Relaxed point defects in BaCoO3 (P63/mmc)

Each is one defect in a periodic cell, named by the atoms that it adds and removes. Nearby atoms may have rearranged, and its site needn't be the most stable one. Unless it was free, the lattice is the bulk crystal's, which may come from another functional.

One O vacancy (Ba16Co16O47, net moment 18 μB), relaxed in r2SCAN+U:
79
Lattice="-5.6707 0 9.5193 0 0 19.0386 5.6707 9.8134 0" pbc="T T T"
O -1.252 0.741 3.574
O 1.585 5.618 3.564
Ba 2.841 8.177 3.585
Ba 0 3.302 3.792
O 1.584 4.184 5.944
O 2.835 6.37 5.95
O 0 1.474 5.966
O 4.412 9.108 5.988
Co 2.834 4.906 7.141
Co 0 0.011 7.156
O 0 8.245 8.146
O -4.419 0.741 8.325
Ba 0 3.265 8.298
O -2.836 3.433 8.318
O -1.595 5.619 8.337
O 1.595 5.619 8.337
Ba 2.83 8.177 8.314
O -1.25 0.726 8.35
Co -2.844 4.882 9.52
O 0 1.453 10.709
Ba -2.745 1.627 10.709
O -1.581 4.17 10.709
O 1.581 4.17 10.709
O 2.843 6.345 10.709
Ba 0 6.518 10.709
O 4.421 9.066 10.709
O 1.259 9.216 10.709
Co -2.844 4.882 11.898
Co 0 9.783 11.951
O -4.419 0.741 13.093
O -1.25 0.726 13.068
Ba 0 3.265 13.12
O -2.836 3.433 13.1
O -1.595 5.619 13.082
O 1.595 5.619 13.082
Ba 2.83 8.177 13.104
O 0 8.245 13.273
Co 0 0.011 14.263
Co -2.834 4.906 14.277
Co 2.834 4.906 14.277
Co 0 9.793 14.29
Ba 0 6.588 15.446
O 4.412 9.108 15.43
O 0 1.474 15.453
Ba -2.835 1.607 15.469
O -1.584 4.184 15.475
O 1.584 4.184 15.475
O 2.835 6.37 15.469
O 1.258 9.108 15.508
Ba 0 3.302 17.627
O -1.252 0.741 17.844
O -2.835 3.433 17.837
Ba 2.841 8.177 17.834
O -4.421 0.726 17.869
O -1.585 5.618 17.855
O 1.585 5.618 17.855
O 0 8.345 17.855
Co -2.827 4.882 19.039
Co 0 9.792 19.044
Ba -2.926 1.627 20.229
O -1.587 4.124 20.229
O 1.587 4.124 20.229
O 2.828 6.345 20.229
Ba 0 6.503 20.229
O 1.25 9.066 20.229
O 4.411 9.216 20.229
Co -2.827 4.882 21.418
Co 0 9.792 21.413
O -4.421 0.726 22.588
O -2.835 3.433 22.62
O -1.585 5.618 22.602
O 0 8.345 22.602
O 1.258 9.108 24.95
Ba -2.835 1.607 24.988
O -1.584 4.184 24.982
Ba 0 6.588 25.011
Co -2.834 4.906 26.18
Co 0 9.793 26.167
Co 0 9.783 28.506
